Relaxed structures: Fm-3m PbF2(110) on F-43m AlAs(110)

1 cell of PbF2(110) on 1 of AlAs(110), with [1-10] along [1-10]; the film is strained by −3.8% and −3.8% in the plane and +4.2% along its normal. The learned potential PET-MAD placed the film on the substrate, for up to three pairs of terminations. DFT then relaxed up to 6 Å on each side of the interface, with the rest of the substrate held and the rest of the film rigid, and the same atoms of each slab alone.

The interface (9 Al, 9 As, 18 F and 9 Pb atoms), relaxed in r2SCAN+rVV10:
45
Lattice="4.0073 0 0 0 5.6672 0 0 0 50.4" pbc="T T F"
As 2 4.08 7.17
Al 4.004 5.238 7.849
Al 2.004 2.849 9.292
As 4.007 1.425 9.405
As 2.005 4.222 11.368
Al 0.002 5.653 11.408
As 0 1.417 13.391
Al 2.004 2.834 13.391
Al 0 0 15.395
As 2.004 4.25 15.395
As 0 1.417 17.398
Al 2.004 2.834 17.398
As 2.003 4.242 19.408
Al 4.006 5.662 19.399
As 4.006 1.403 21.41
Al 2.002 2.825 21.417
Al 4.005 5.562 23.343
As 2.001 4.194 23.452
F 4.004 0.936 24.737
Pb 2.001 2.506 25.762
F 4.005 3.65 26.185
F 2.002 3.872 27.991
Pb 4.005 5.322 28.046
F 2.001 1.068 28.319
F 4.004 4.121 30.056
Pb 2 2.539 30.202
F 4.004 1.124 30.276
F 1.999 1.189 32.407
F 1.998 3.926 32.407
Pb 4.002 5.392 32.407
F 4.002 1.093 34.579
Pb 1.999 2.559 34.579
F 4.003 4.023 34.58
F 1.999 1.189 36.752
F 1.998 3.926 36.752
Pb 4.002 5.392 36.751
F 3.99 1.105 38.888
Pb 1.984 2.559 38.892
F 3.993 4.014 38.887
F 1.992 1.25 41.216
F 2.001 3.877 41.206
Pb 3.999 5.396 41.186
F 4.001 1.151 43.129
F 4.001 3.964 43.123
Pb 1.993 2.563 43.205

The strained slab of Fm-3m PbF2(110) alone (18 F and 9 Pb atoms), relaxed in r2SCAN+rVV10:
27
Lattice="4.0073 0 0 0 5.6672 0 0 0 30.72" pbc="T T F"
F 4 1.095 6.842
Pb 1.995 2.499 6.755
F 4 3.901 6.845
F 1.996 1.189 8.731
F 1.996 3.812 8.732
Pb 4 5.334 8.764
F 4 1.048 11.059
Pb 1.996 2.501 11.052
F 4 3.954 11.059
F 1.995 1.132 13.19
F 1.995 3.869 13.19
Pb 3.998 5.335 13.19
F 3.998 1.036 15.363
Pb 1.995 2.502 15.362
F 3.999 3.966 15.363
F 1.995 1.132 17.535
F 1.995 3.869 17.535
Pb 3.998 5.335 17.534
F 3.986 1.048 19.671
Pb 1.981 2.502 19.675
F 3.989 3.957 19.67
F 1.988 1.193 21.999
F 1.997 3.82 21.99
Pb 3.995 5.339 21.97
F 3.998 1.094 23.912
F 3.997 3.907 23.906
Pb 1.989 2.506 23.988
